Relaxed structures from a DFT study of an adlayer of NiCp on Al/Ni-terminated NiAl(110)

They can include metastable forms and reference structures, such as a clean host or a free molecule. Learned potentials proposed many of the starting structures, and made any amorphous part.

A slab (Al56C25H25Ni61), relaxed in rev-vdW-DF2 with the first 56 atoms held:
167
Lattice="14.112 0 0 -4.704 11.6418 0 0 0 25" pbc="T T F"
Ni 0 0 6
Ni 7.056 0 6
Al 4.704 0.832 6
Al 11.76 0.832 6
Ni 2.352 1.663 6
Ni 9.408 1.663 6
Al 0 2.495 6
Al 7.056 2.495 6
Ni 4.704 3.326 6
Ni 11.76 3.326 6
Al 2.352 4.158 6
Al 9.408 4.158 6
Ni 0 4.989 6
Ni 7.056 4.989 6
Al -2.352 5.821 6
Al 4.704 5.821 6
Ni 2.352 6.652 6
Ni 9.408 6.652 6
Al 0 7.484 6
Al 7.056 7.484 6
Ni -2.352 8.316 6
Ni 4.704 8.316 6
Al 2.352 9.147 6
Al 9.408 9.147 6
Ni 0 9.979 6
Ni 7.056 9.979 6
Al -2.352 10.81 6
Al 4.704 10.81 6
Ni 3.528 0 8.037
Ni 10.584 0 8.037
Al 1.176 0.832 8.037
Al 8.232 0.832 8.037
Ni 5.88 1.663 8.037
Ni 12.936 1.663 8.037
Al 3.528 2.495 8.037
Al 10.584 2.495 8.037
Ni 1.176 3.326 8.037
Ni 8.232 3.326 8.037
Al -1.176 4.158 8.037
Al 5.88 4.158 8.037
Ni 3.528 4.989 8.037
Ni 10.584 4.989 8.037
Al 1.176 5.821 8.037
Al 8.232 5.821 8.037
Ni -1.176 6.652 8.037
Ni 5.88 6.652 8.037
Al 3.528 7.484 8.037
Al 10.584 7.484 8.037
Ni 1.176 8.316 8.037
Ni 8.232 8.316 8.037
Al -1.176 9.147 8.037
Al 5.88 9.147 8.037
Ni -3.528 9.979 8.037
Ni 3.528 9.979 8.037
Al 1.176 10.81 8.037
Al 8.232 10.81 8.037
Al 4.689 0.818 10.036
Al -0.016 2.484 9.999
Al 9.428 4.171 9.998
Al 0.005 7.472 10.019
Al 7.057 7.48 10.048
Ni 4.694 8.304 10.049
Al -2.349 10.806 10.045
Al 4.705 10.821 10.013
Ni 9.393 11.624 10.042
Ni 7.042 0.001 10.081
Al 11.757 0.838 10.073
Ni 2.363 1.677 10.06
Ni 9.414 1.671 10.082
Al 7.051 2.483 10.123
Ni 4.702 3.318 10.092
Ni 11.761 3.324 10.09
Al 2.365 4.166 10.095
Ni 0.003 4.979 10.081
Ni 7.045 4.972 10.056
Al -2.339 5.816 10.072
Al 4.707 5.814 10.065
Ni 2.366 6.644 10.096
Ni 9.429 6.671 10.05
Ni -2.365 8.304 10.052
Al 2.356 9.146 10.092
Al 9.411 9.147 10.051
Ni 0.017 9.979 10.061
Ni 7.074 9.987 10.058
Ni 1.05 3.27 11.926
Ni 5.714 1.539 12.014
Ni 12.985 1.719 11.98
Ni 8.431 3.402 11.959
Ni 10.556 4.936 11.979
Ni 3.616 5.036 12.049
Ni 5.889 6.645 11.981
Ni -1.089 6.663 11.979
Ni 1.108 8.225 11.974
Ni 8.245 8.329 11.965
Ni -3.531 9.966 11.967
Ni 3.615 10.067 11.972
Ni -1.181 11.63 11.982
Ni 5.813 11.624 11.967
Al 1.179 0.795 12.12
Al 8.233 5.852 12.136
Al 5.89 9.128 12.137
Al 5.929 4.106 12.238
Al 10.601 7.469 12.231
Al -1.19 9.149 12.15
Al 8.233 10.831 12.235
Al 8.176 0.89 12.263
Al 3.472 2.531 12.297
Al -1.228 4.226 12.346
Al 1.233 5.734 12.307
Al 3.532 7.535 12.274
Al 1.198 10.732 12.325
Al 10.662 2.42 12.378
Ni 7.1 2.557 13.73
Ni 2.398 9.133 13.823
Ni 11.863 0.661 13.876
Ni 2.211 3.983 13.876
Ni 11.668 5.991 13.873
H 1.036 1.506 14.782
H 9.96 8.165 14.903
H 7.341 9.57 14.866
H 0.562 7.341 14.957
C 1.427 2.458 15.129
H -0.384 3.783 15.076
H 3.195 6.689 15.107
H 7.189 5.043 15.199
C 10.603 7.33 15.177
C 1.372 8.007 15.236
C 7.273 10.613 15.174
H 5.067 10.97 15.236
H 9.363 3.398 15.259
C 0.673 3.658 15.296
C 7.192 3.961 15.316
H 9.17 5.619 15.275
C 2.765 7.67 15.293
C 8.326 3.098 15.365
C 6.023 3.154 15.433
H 5.014 3.531 15.379
C 10.183 5.983 15.394
H -1.5 8.298 15.397
H 9.428 11.194 15.395
C 6.07 11.351 15.398
C 7.853 1.76 15.527
H 3.568 1.977 15.54
C 2.771 2.715 15.524
C -2.111 7.401 15.456
C 8.378 11.474 15.458
H 8.48 0.882 15.612
C 6.425 1.792 15.568
C 1.24 9.391 15.569
H 0.309 9.951 15.635
H 5.766 0.934 15.671
C 3.485 8.847 15.655
C 11.138 1.017 15.846
C 1.553 4.655 15.807
C 11.315 5.224 15.818
H 4.561 8.907 15.797
C 2.547 9.905 15.828
C 12.561 1.091 15.875
C 2.847 4.08 15.942
C -1.675 6.106 15.862
H 11.323 4.173 16.098
H 1.297 5.666 16.096
H 10.46 1.798 16.169
H 13.145 1.943 16.207
H -0.681 5.844 16.202
H 2.772 10.913 16.155
H 3.71 4.592 16.359

A slab (Al56C30H30Ni62), relaxed in rev-vdW-DF2 with the first 56 atoms held:
178
Lattice="14.112 0 0 -4.704 11.6418 0 0 0 25" pbc="T T F"
Ni 0 0 6
Ni 7.056 0 6
Al 4.704 0.832 6
Al 11.76 0.832 6
Ni 2.352 1.663 6
Ni 9.408 1.663 6
Al 0 2.495 6
Al 7.056 2.495 6
Ni 4.704 3.326 6
Ni 11.76 3.326 6
Al 2.352 4.158 6
Al 9.408 4.158 6
Ni 0 4.989 6
Ni 7.056 4.989 6
Al -2.352 5.821 6
Al 4.704 5.821 6
Ni 2.352 6.652 6
Ni 9.408 6.652 6
Al 0 7.484 6
Al 7.056 7.484 6
Ni -2.352 8.316 6
Ni 4.704 8.316 6
Al 2.352 9.147 6
Al 9.408 9.147 6
Ni 0 9.979 6
Ni 7.056 9.979 6
Al -2.352 10.81 6
Al 4.704 10.81 6
Ni 3.528 0 8.037
Ni 10.584 0 8.037
Al 1.176 0.832 8.037
Al 8.232 0.832 8.037
Ni 5.88 1.663 8.037
Ni 12.936 1.663 8.037
Al 3.528 2.495 8.037
Al 10.584 2.495 8.037
Ni 1.176 3.326 8.037
Ni 8.232 3.326 8.037
Al -1.176 4.158 8.037
Al 5.88 4.158 8.037
Ni 3.528 4.989 8.037
Ni 10.584 4.989 8.037
Al 1.176 5.821 8.037
Al 8.232 5.821 8.037
Ni -1.176 6.652 8.037
Ni 5.88 6.652 8.037
Al 3.528 7.484 8.037
Al 10.584 7.484 8.037
Ni 1.176 8.316 8.037
Ni 8.232 8.316 8.037
Al -1.176 9.147 8.037
Al 5.88 9.147 8.037
Ni -3.528 9.979 8.037
Ni 3.528 9.979 8.037
Al 1.176 10.81 8.037
Al 8.232 10.81 8.037
Al 11.761 0.84 10.01
Al 7.077 2.51 10.005
Al 2.345 4.136 10.007
Al -2.351 5.817 9.981
Ni 9.396 6.649 10.048
Al 7.063 7.501 10.035
Ni -2.346 8.324 10.044
Al 2.332 9.13 10.022
Al 9.404 9.159 10.04
Al -2.36 10.807 10.046
Ni 0.015 0.017 10.059
Al 4.703 0.829 10.104
Ni 2.346 1.643 10.097
Ni 9.413 1.671 10.091
Al 0.001 2.494 10.076
Ni 4.716 3.327 10.08
Ni 11.762 3.329 10.076
Al 9.406 4.16 10.072
Ni 0.005 4.982 10.08
Ni 7.051 5.002 10.09
Al 4.699 5.821 10.104
Ni 2.336 6.63 10.092
Al 0.001 7.482 10.068
Ni 4.709 8.314 10.078
Ni -0.004 9.984 10.095
Ni 7.038 9.981 10.055
Al 4.695 10.81 10.087
Ni 2.345 11.635 10.068
Ni 10.686 5.052 11.939
Ni -1.26 6.572 11.93
Ni 10.658 0.109 11.962
Ni 12.843 1.647 11.968
Ni 6.016 1.784 11.951
Ni 8.159 3.309 11.996
Ni 1.233 3.363 11.986
Ni 3.365 4.893 11.977
Ni 5.998 6.764 11.992
Ni 1.204 8.349 11.999
Ni 8.232 8.345 11.966
Ni 3.405 9.909 11.959
Ni -3.546 9.991 11.973
Ni -1.3 11.569 12.019
Al 10.565 7.515 12.131
Al 8.255 0.769 12.249
Al 3.573 2.423 12.233
Al 8.272 5.818 12.226
Al 3.555 7.433 12.204
Al -1.188 9.098 12.21
Al 8.239 10.811 12.161
Al 1.11 0.869 12.349
Al 10.521 2.615 12.296
Al -1.14 4.115 12.283
Al 5.806 4.274 12.287
Al 1.087 5.89 12.336
Al 5.852 9.228 12.285
Al 1.137 10.895 12.295
Ni 4.819 0.928 13.825
Ni 4.589 5.867 13.809
Ni 4.692 10.783 13.802
Ni -0.046 2.496 13.876
Ni 9.418 4.36 13.856
Ni -0.241 7.53 13.871
H 3.378 8.358 14.534
H -0.509 10.216 14.612
H 11.068 1.131 14.735
H 2.764 2.642 14.723
H 7.464 6.321 14.697
H 8.406 1.593 14.798
H 5.29 3.51 14.924
C 3.775 7.42 14.919
H -2.73 8.749 14.916
C 8.236 5.642 15.049
H 1.979 6.094 14.991
C -0.547 9.22 15.033
C 10.315 0.45 15.1
C 8.899 0.673 15.1
C 3.611 2.057 15.067
H 11.544 2.848 15.133
H -0.875 4.925 15.089
H 10.049 6.949 15.1
C 4.954 2.522 15.208
C 3.028 6.239 15.22
C -1.726 8.437 15.197
C -0.62 3.898 15.328
C 9.6 5.979 15.291
C 5.13 7.192 15.342
H 5.948 7.903 15.265
C 12.601 2.783 15.352
H 7.121 3.72 15.393
C 8.049 4.274 15.438
H 2.717 0.037 15.527
C 3.58 0.698 15.518
C 0.563 8.481 15.551
H 1.591 8.825 15.61
C 5.856 10.783 15.608
C 3.576 11.129 15.608
C 13.347 1.621 15.698
C 0.679 3.42 15.667
H 6.831 10.318 15.741
H 2.511 10.963 15.721
H 12.962 0.612 15.816
C 5.733 1.482 15.77
H 1.571 4.029 15.759
C 10.243 4.835 15.834
C -1.343 7.21 15.796
C 0.584 2.018 15.905
C 9.29 3.785 15.933
C 3.894 5.318 15.853
C 5.189 5.9 15.93
C 4.599 10.21 15.948
C 4.888 0.36 15.968
C 0.06 7.234 16.025
H 6.776 1.547 16.053
H -2.015 6.417 16.09
H 1.383 1.374 16.248
H 3.622 4.343 16.243
H 11.27 4.758 16.166
H 9.475 2.804 16.36
H 6.056 5.456 16.407
H 4.445 9.248 16.421
H 0.468 11.062 16.43
H 0.624 6.46 16.537

A slab (Al56C30H30Ni62), relaxed in rev-vdW-DF2 with the first 56 atoms held:
178
Lattice="14.112 0 0 -4.704 11.6418 0 0 0 25" pbc="T T F"
Ni 0 0 6
Ni 7.056 0 6
Al 4.704 0.832 6
Al 11.76 0.832 6
Ni 2.352 1.663 6
Ni 9.408 1.663 6
Al 0 2.495 6
Al 7.056 2.495 6
Ni 4.704 3.326 6
Ni 11.76 3.326 6
Al 2.352 4.158 6
Al 9.408 4.158 6
Ni 0 4.989 6
Ni 7.056 4.989 6
Al -2.352 5.821 6
Al 4.704 5.821 6
Ni 2.352 6.652 6
Ni 9.408 6.652 6
Al 0 7.484 6
Al 7.056 7.484 6
Ni -2.352 8.316 6
Ni 4.704 8.316 6
Al 2.352 9.147 6
Al 9.408 9.147 6
Ni 0 9.979 6
Ni 7.056 9.979 6
Al -2.352 10.81 6
Al 4.704 10.81 6
Ni 3.528 0 8.037
Ni 10.584 0 8.037
Al 1.176 0.832 8.037
Al 8.232 0.832 8.037
Ni 5.88 1.663 8.037
Ni 12.936 1.663 8.037
Al 3.528 2.495 8.037
Al 10.584 2.495 8.037
Ni 1.176 3.326 8.037
Ni 8.232 3.326 8.037
Al -1.176 4.158 8.037
Al 5.88 4.158 8.037
Ni 3.528 4.989 8.037
Ni 10.584 4.989 8.037
Al 1.176 5.821 8.037
Al 8.232 5.821 8.037
Ni -1.176 6.652 8.037
Ni 5.88 6.652 8.037
Al 3.528 7.484 8.037
Al 10.584 7.484 8.037
Ni 1.176 8.316 8.037
Ni 8.232 8.316 8.037
Al -1.176 9.147 8.037
Al 5.88 9.147 8.037
Ni -3.528 9.979 8.037
Ni 3.528 9.979 8.037
Al 1.176 10.81 8.037
Al 8.232 10.81 8.037
Ni 2.371 1.677 10.044
Al -0.003 2.497 9.992
Al 9.422 4.17 10.005
Al 4.701 5.81 10.007
Al 0.007 7.48 9.985
Ni -2.365 8.3 10.05
Al 9.419 9.158 10.027
Ni 0.022 9.991 10.043
Al -2.348 10.815 10.037
Ni 7.055 0 10.107
Al 4.707 0.833 10.051
Al 11.743 0.82 10.079
Ni 9.401 1.662 10.085
Al 7.046 2.489 10.096
Ni 4.703 3.318 10.094
Ni 11.762 3.323 10.084
Al 2.35 4.161 10.07
Ni -0.002 4.991 10.071
Ni 7.062 4.987 10.084
Al 11.751 5.811 10.068
Ni 2.356 6.647 10.081
Ni 9.405 6.658 10.082
Al 7.055 7.482 10.107
Ni 4.696 8.307 10.095
Al 2.362 9.146 10.082
Ni 7.062 9.975 10.087
Al 4.699 10.805 10.057
Ni 9.39 11.635 10.055
Ni 13.002 1.739 11.931
Ni 1.067 3.291 11.941
Ni 8.351 3.409 11.934
Ni -1.085 6.694 11.916
Ni 1.095 8.226 11.942
Ni 3.529 0.003 11.97
Ni 5.782 1.597 12.041
Ni 10.513 4.942 11.994
Ni 3.592 5.036 11.964
Ni 5.728 6.559 11.981
Ni 8.374 8.418 11.986
Ni -3.52 9.984 11.963
Ni 3.572 10.015 12.026
Ni 5.807 11.602 12.026
Al 1.203 0.816 12.121
Al -1.184 9.174 12.099
Al 10.62 7.449 12.249
Al 5.92 9.094 12.22
Al 1.176 10.747 12.247
Al 8.193 0.91 12.289
Al 10.643 2.419 12.269
Al 3.473 2.52 12.271
Al 5.925 4.092 12.286
Al -1.231 4.247 12.294
Al 1.212 5.761 12.307
Al 8.18 5.91 12.282
Al 3.448 7.55 12.345
Al 8.221 10.871 12.278
Ni 2.317 4.102 13.815
Ni -2.316 5.956 13.839
Ni 7.01 7.497 13.787
Ni 11.932 0.824 13.89
Ni 7.175 2.647 13.867
Ni 2.133 9.132 13.907
H -0.002 2.495 14.49
H 6.542 0.175 14.646
H 9.832 3.121 14.713
H -1.382 8.55 14.66
H 5.961 10.015 14.675
H 4.584 5.259 14.929
C -0.757 1.881 14.97
H 4.399 2.545 15.045
H 8.064 5.096 15.028
C -1.749 7.598 15.031
C 6.331 9.046 15.006
C 8.829 3 15.099
H 4.497 7.767 15.105
H -0.307 10.312 15.137
C 1.866 10.82 15.071
H 11.647 3.298 15.179
C 3.711 4.686 15.223
H 0.116 6.37 15.215
H 10.165 7.962 15.163
H 8.542 9.419 15.205
H -4.435 11.537 15.223
C 12.046 2.309 15.35
C 3.602 3.255 15.253
C 7.896 4.056 15.282
C 11 7.285 15.306
C 5.559 7.877 15.287
C 7.7 8.744 15.32
C 0.72 10.017 15.34
C 13.493 0.512 15.359
C -0.953 6.461 15.358
H 8.671 0.805 15.497
C 8.21 1.783 15.509
C 3.026 10.107 15.519
H 4.054 10.451 15.49
C 2.268 2.927 15.625
C 2.441 5.231 15.583
H 1.874 1.922 15.746
H 2.21 6.289 15.653
C 6.708 3.495 15.831
C 1.55 4.141 15.825
C 10.956 5.953 15.824
C 6.431 6.886 15.802
C 7.749 7.418 15.826
C -1.819 5.465 15.884
C 12.287 0.124 16.009
C 11.394 1.221 15.996
C 6.896 2.097 15.966
C 1.165 8.818 15.954
H 5.819 4.022 16.145
H 0.514 4.215 16.137
C 2.578 8.871 16.068
H 10.078 5.408 16.162
H 6.141 5.911 16.168
H 8.622 6.917 16.224
H -1.512 4.519 16.313
H 0.532 8.029 16.341
H 6.176 1.401 16.39
H 10.418 1.247 16.466
H 7.387 10.812 16.484
H 3.194 8.134 16.574

A slab (Al56C30H30Ni62), relaxed in rev-vdW-DF2 with the first 56 atoms held:
178
Lattice="14.112 0 0 -4.704 11.6418 0 0 0 25" pbc="T T F"
Ni 0 0 6
Ni 7.056 0 6
Al 4.704 0.832 6
Al 11.76 0.832 6
Ni 2.352 1.663 6
Ni 9.408 1.663 6
Al 0 2.495 6
Al 7.056 2.495 6
Ni 4.704 3.326 6
Ni 11.76 3.326 6
Al 2.352 4.158 6
Al 9.408 4.158 6
Ni 0 4.989 6
Ni 7.056 4.989 6
Al -2.352 5.821 6
Al 4.704 5.821 6
Ni 2.352 6.652 6
Ni 9.408 6.652 6
Al 0 7.484 6
Al 7.056 7.484 6
Ni -2.352 8.316 6
Ni 4.704 8.316 6
Al 2.352 9.147 6
Al 9.408 9.147 6
Ni 0 9.979 6
Ni 7.056 9.979 6
Al -2.352 10.81 6
Al 4.704 10.81 6
Ni 3.528 0 8.037
Ni 10.584 0 8.037
Al 1.176 0.832 8.037
Al 8.232 0.832 8.037
Ni 5.88 1.663 8.037
Ni 12.936 1.663 8.037
Al 3.528 2.495 8.037
Al 10.584 2.495 8.037
Ni 1.176 3.326 8.037
Ni 8.232 3.326 8.037
Al -1.176 4.158 8.037
Al 5.88 4.158 8.037
Ni 3.528 4.989 8.037
Ni 10.584 4.989 8.037
Al 1.176 5.821 8.037
Al 8.232 5.821 8.037
Ni -1.176 6.652 8.037
Ni 5.88 6.652 8.037
Al 3.528 7.484 8.037
Al 10.584 7.484 8.037
Ni 1.176 8.316 8.037
Ni 8.232 8.316 8.037
Al -1.176 9.147 8.037
Al 5.88 9.147 8.037
Ni -3.528 9.979 8.037
Ni 3.528 9.979 8.037
Al 1.176 10.81 8.037
Al 8.232 10.81 8.037
Al 11.761 0.84 10.009
Al 7.077 2.511 10.005
Al 2.344 4.137 10.008
Al -2.351 5.818 9.982
Ni 9.396 6.65 10.048
Al 7.063 7.502 10.035
Ni -2.346 8.325 10.044
Al 2.332 9.131 10.023
Al 9.403 9.159 10.039
Al -2.361 10.808 10.046
Ni 0.014 0.018 10.058
Al 4.702 0.83 10.104
Ni 2.345 1.644 10.097
Ni 9.412 1.672 10.091
Al 0.001 2.495 10.077
Ni 4.716 3.328 10.08
Ni 11.761 3.33 10.076
Al 9.405 4.161 10.072
Ni 0.004 4.983 10.08
Ni 7.051 5.003 10.091
Al 4.698 5.822 10.104
Ni 2.335 6.632 10.092
Al 0 7.483 10.068
Ni 4.708 8.315 10.078
Ni -0.005 9.986 10.095
Ni 7.038 9.982 10.055
Al 4.694 10.811 10.086
Ni 2.344 11.636 10.069
Ni 10.685 5.053 11.939
Ni -1.262 6.574 11.93
Ni 10.656 0.11 11.961
Ni 12.842 1.649 11.968
Ni 6.017 1.787 11.951
Ni 8.159 3.311 11.998
Ni 1.232 3.365 11.987
Ni 3.364 4.896 11.978
Ni 5.997 6.765 11.991
Ni 8.232 8.346 11.966
Ni 1.203 8.352 11.999
Ni 3.404 9.913 11.961
Ni -3.547 9.993 11.972
Ni -1.302 11.571 12.018
Al 10.564 7.517 12.131
Al 3.572 2.425 12.232
Al 8.271 5.819 12.227
Al 3.554 7.436 12.204
Al -1.189 9.101 12.209
Al 8.239 10.813 12.16
Al 8.255 0.77 12.251
Al 10.521 2.617 12.297
Al -1.142 4.116 12.283
Al 5.805 4.276 12.286
Al 1.086 5.894 12.336
Al 5.852 9.228 12.283
Al 1.136 10.898 12.296
Al 1.108 0.871 12.351
Ni 4.817 0.932 13.822
Ni 4.588 5.871 13.809
Ni 4.697 10.781 13.804
Ni -0.05 2.498 13.878
Ni 9.419 4.363 13.858
Ni -0.245 7.535 13.871
H 3.388 8.368 14.539
H -0.538 10.224 14.603
H 11.107 1.11 14.71
H 2.771 2.651 14.736
H 7.463 6.324 14.695
H 8.449 1.599 14.809
H 5.299 3.515 14.916
C 3.781 7.428 14.921
H -2.743 8.737 14.921
C 8.236 5.647 15.048
H 1.978 6.112 14.99
C -0.564 9.229 15.026
C 10.351 0.439 15.088
C 8.937 0.675 15.108
C 3.619 2.064 15.074
H -0.896 4.934 15.067
H 10.049 6.955 15.096
C 4.965 2.526 15.203
H 11.542 2.841 15.152
C 3.028 6.25 15.22
C -1.734 8.435 15.199
C -0.63 3.912 15.315
C 9.6 5.985 15.289
C 5.134 7.192 15.344
H 5.956 7.899 15.268
C 12.601 2.789 15.362
H 7.123 3.725 15.398
C 8.05 4.28 15.441
H 2.725 0.047 15.544
C 3.59 0.705 15.525
C 0.555 8.502 15.542
C 0.676 3.449 15.649
H 1.581 8.856 15.593
C 5.886 10.77 15.594
C 3.61 11.139 15.627
C 13.361 1.638 15.718
H 1.564 4.067 15.724
H 6.859 10.296 15.713
C 5.747 1.483 15.754
C 10.243 4.844 15.836
C 3.89 5.322 15.85
C -1.338 7.215 15.803
H 2.545 10.983 15.758
H 12.984 0.629 15.853
C 0.595 2.05 15.907
C 9.291 3.794 15.938
C 5.187 5.898 15.929
C 4.902 0.363 15.96
H 6.794 1.546 16.024
C 0.065 7.253 16.025
C 4.628 10.21 15.954
H -2.002 6.419 16.107
H 3.614 4.348 16.237
H 11.27 4.768 16.168
H 1.403 1.417 16.252
H 9.477 2.814 16.369
H 6.052 5.449 16.404
H 4.472 9.25 16.431
H 0.484 11.062 16.416
H 0.639 6.487 16.539

A slab (Al56C30H30Ni62), relaxed in rev-vdW-DF2 with the first 56 atoms held:
178
Lattice="14.112 0 0 -4.704 11.6418 0 0 0 25" pbc="T T F"
Ni 0 0 6
Ni 7.056 0 6
Al 4.704 0.832 6
Al 11.76 0.832 6
Ni 2.352 1.663 6
Ni 9.408 1.663 6
Al 0 2.495 6
Al 7.056 2.495 6
Ni 4.704 3.326 6
Ni 11.76 3.326 6
Al 2.352 4.158 6
Al 9.408 4.158 6
Ni 0 4.989 6
Ni 7.056 4.989 6
Al -2.352 5.821 6
Al 4.704 5.821 6
Ni 2.352 6.652 6
Ni 9.408 6.652 6
Al 0 7.484 6
Al 7.056 7.484 6
Ni -2.352 8.316 6
Ni 4.704 8.316 6
Al 2.352 9.147 6
Al 9.408 9.147 6
Ni 0 9.979 6
Ni 7.056 9.979 6
Al -2.352 10.81 6
Al 4.704 10.81 6
Ni 3.528 0 8.037
Ni 10.584 0 8.037
Al 1.176 0.832 8.037
Al 8.232 0.832 8.037
Ni 5.88 1.663 8.037
Ni 12.936 1.663 8.037
Al 3.528 2.495 8.037
Al 10.584 2.495 8.037
Ni 1.176 3.326 8.037
Ni 8.232 3.326 8.037
Al -1.176 4.158 8.037
Al 5.88 4.158 8.037
Ni 3.528 4.989 8.037
Ni 10.584 4.989 8.037
Al 1.176 5.821 8.037
Al 8.232 5.821 8.037
Ni -1.176 6.652 8.037
Ni 5.88 6.652 8.037
Al 3.528 7.484 8.037
Al 10.584 7.484 8.037
Ni 1.176 8.316 8.037
Ni 8.232 8.316 8.037
Al -1.176 9.147 8.037
Al 5.88 9.147 8.037
Ni -3.528 9.979 8.037
Ni 3.528 9.979 8.037
Al 1.176 10.81 8.037
Al 8.232 10.81 8.037
Al 11.764 0.84 10.01
Al 7.081 2.511 10.003
Al 2.346 4.136 10.008
Al -2.349 5.816 9.982
Ni 9.398 6.647 10.049
Al 7.065 7.5 10.033
Ni -2.344 8.322 10.044
Al 2.334 9.131 10.025
Al 9.406 9.158 10.039
Al -2.358 10.806 10.046
Ni 0.017 0.017 10.058
Al 4.705 0.828 10.104
Ni 2.348 1.642 10.096
Ni 9.415 1.669 10.092
Al 0.004 2.493 10.077
Ni 4.718 3.325 10.079
Ni 11.764 3.328 10.077
Al 9.408 4.158 10.073
Ni 0.007 4.98 10.081
Ni 7.054 5.001 10.089
Al 4.701 5.82 10.104
Ni 2.337 6.63 10.093
Al 0.002 7.481 10.069
Ni 4.71 8.312 10.078
Ni -0.003 9.982 10.096
Ni 7.04 9.981 10.054
Al 4.696 10.809 10.085
Ni 2.348 11.635 10.069
Ni 6.026 1.785 11.946
Ni 10.689 5.049 11.938
Ni -1.257 6.57 11.933
Ni 10.659 0.106 11.957
Ni 12.85 1.646 11.969
Ni 8.165 3.306 11.999
Ni 1.236 3.361 11.987
Ni 3.368 4.891 11.979
Ni 6.004 6.761 11.99
Ni 1.207 8.347 12
Ni 8.237 8.342 11.965
Ni 3.412 9.911 11.964
Ni -3.542 9.989 11.972
Ni -1.298 11.567 12.018
Al 10.569 7.513 12.13
Al 3.576 2.421 12.232
Al 8.275 5.814 12.228
Al 3.559 7.433 12.205
Al -1.186 9.096 12.212
Al 8.245 10.809 12.156
Al 8.261 0.764 12.259
Al 10.527 2.613 12.296
Al -1.137 4.112 12.287
Al 5.811 4.273 12.283
Al 1.09 5.889 12.338
Al 5.857 9.222 12.278
Al 1.142 10.893 12.291
Al 1.115 0.866 12.355
Ni 4.832 0.929 13.812
Ni 4.598 5.867 13.806
Ni 4.718 10.773 13.808
Ni -0.037 2.494 13.881
Ni 9.428 4.359 13.859
Ni -0.239 7.532 13.875
H 3.414 8.368 14.55
H -0.569 10.229 14.577
H 11.222 1.041 14.655
H 7.488 6.328 14.714
H 8.586 1.61 14.845
H 2.816 2.652 14.778
H 5.349 3.511 14.892
C 3.802 7.424 14.928
H 1.996 6.113 14.99
H -2.74 8.713 14.959
C -0.569 9.238 15.009
C 10.458 0.393 15.059
C 9.054 0.673 15.133
C 3.67 2.064 15.099
H -0.886 4.928 15.071
C 8.267 5.654 15.06
H 10.084 6.959 15.052
C 5.02 2.522 15.185
H 11.569 2.811 15.193
C 3.046 6.247 15.221
C -1.723 8.429 15.221
C -0.61 3.908 15.319
C 9.637 5.993 15.266
C 5.156 7.18 15.344
H 5.981 7.883 15.267
C 12.633 2.777 15.386
C 3.65 0.705 15.548
H 7.161 3.738 15.463
C 8.089 4.292 15.474
C 0.573 8.536 15.514
H 1.593 8.908 15.536
H 2.784 0.051 15.596
C 0.706 3.46 15.635
H 6.934 10.214 15.637
C 5.972 10.716 15.555
C 5.818 1.474 15.704
C 13.41 1.636 15.737
H 1.588 4.087 15.69
C 3.711 11.155 15.676
C 10.291 4.857 15.81
C 3.907 5.312 15.843
C -1.296 7.228 15.841
C 4.975 0.355 15.935
H 13.045 0.625 15.887
H 6.874 1.534 15.932
C 0.643 2.062 15.904
C 9.34 3.811 15.948
C 5.206 5.884 15.922
H 2.65 11.029 15.855
C 0.111 7.29 16.032
C 4.712 10.194 15.962
H 11.326 4.784 16.114
H 1.46 1.439 16.241
H 3.629 4.337 16.227
H -1.942 6.43 16.181
H 9.534 2.837 16.39
H 6.07 5.43 16.395
H 4.541 9.239 16.442
H 0.567 11.05 16.376
H 0.705 6.544 16.55
